Relaxed crystal structures

(ClO2)SbF6 (P2/c), relaxed in r2SCAN+rVV10:
{"group": "P2/c", "cell": {"a": 7.002, "b": 5.662, "c": 10.149, "beta": 136.21}, "sites": [["Sb", "2e", 0, 0.0104, 0.25], ["Cl", "2f", 0.5, 0.6258, 0.25], ["O", "4g", 0.2987, 0.4967, 0.0793], ["F", "4g", 0.2209, 0.2396, 0.7877], ["F", "4g", 0.2306, 0.2402, 0.289], ["F", "4g", 0.2236, 0.0044, 0.5136]]}

Ca4SbAsO (P4/nmm), relaxed in r2SCAN+rVV10:
{"group": "P4/nmm", "origin": 2, "cell": {"a": 4.59, "c": 15.856}, "sites": [["Ca", "4f", 0.75, 0.25, 0.2378], ["Ca", "2c", 0.25, 0.25, 0.0761], ["Ca", "2c", 0.25, 0.25, 0.4153], ["Sb", "2c", 0.25, 0.25, 0.6155], ["As", "2c", 0.25, 0.25, 0.8907], ["O", "2c", 0.25, 0.25, 0.2324]]}

Ca4SbAsO (Pnma), relaxed in r2SCAN+rVV10:
{"group": "Pnma", "cell": {"a": 8.754, "b": 6.855, "c": 11.701}, "sites": [["Ca", "4c", 0.9727, 0.25, 0.4262], ["Ca", "4c", 0.3275, 0.25, 0.5882], ["Ca", "8d", 0.3052, 0.9998, 0.3341], ["Sb", "4c", 0.6236, 0.25, 0.3986], ["As", "4c", -0.0083, 0.25, 0.6785], ["O", "4c", 0.2158, 0.25, 0.423]]}
